Relaxed crystal structures

TmBiTe3 (R3m), relaxed in r2SCAN+rVV10:
{"group": "R3m", "cell": {"a": 4.33, "c": 31.268}, "sites": [["Tm", "3a", 0, 0, 0], ["Bi", "3a", 0, 0, 0.2029], ["Te", "3a", 0, 0, 0.3839], ["Te", "3a", 0, 0, 0.6065], ["Te", "3a", 0, 0, 0.8152]]}
